Relaxed surfaces of Mn4In4AuCuRh6 (P21)

Miller indices refer to the conventional cell with roughly a = 4.5 Å, b = 6.3 Å, c = 17.9 Å, beta = 92.6°. A slab's termination, or an adsorbate's site, needn't be the most stable one. Unless it was free, the lattice is the bulk crystal's, which may come from another functional.

A (001) slab (2 Au, 2 Cu, 8 In, 8 Mn and 12 Rh atoms, net moment 36.9 μB), relaxed in r2SCAN:
32
Lattice="4.4491 0 0 0 6.2583 0 0 0 29.9033" pbc="T T F"
In 0.93 4.621 7.037
Mn 0.932 1.579 7.245
Au 3.155 6.248 7.191
Cu 3.155 3.153 7.393
Rh 0.931 3.148 9.356
Rh 0.931 6.237 9.381
In 3.156 1.571 9.502
Mn 3.156 4.698 9.494
Mn 0.928 1.568 11.635
In 0.928 4.693 11.631
Rh 3.152 3.146 11.661
Rh 3.152 6.251 11.658
Rh 0.922 0.006 13.836
Rh 0.922 3.129 13.835
In 3.147 1.567 13.864
Mn 3.146 4.697 13.868
Mn 0.917 1.568 16.035
In 0.916 4.696 16.04
Rh 3.141 -0.001 16.068
Rh 3.141 3.135 16.067
Rh 0.911 0.017 18.242
Rh 0.911 3.122 18.245
In 3.135 1.564 18.272
Mn 3.135 4.697 18.268
Mn 0.907 1.568 20.41
In 0.907 4.7 20.402
Rh 3.132 0.019 20.547
Rh 3.132 3.108 20.522
Cu 0.908 0.024 22.511
Au 0.908 3.119 22.712
Mn 3.131 4.708 22.658
In 3.133 1.492 22.867
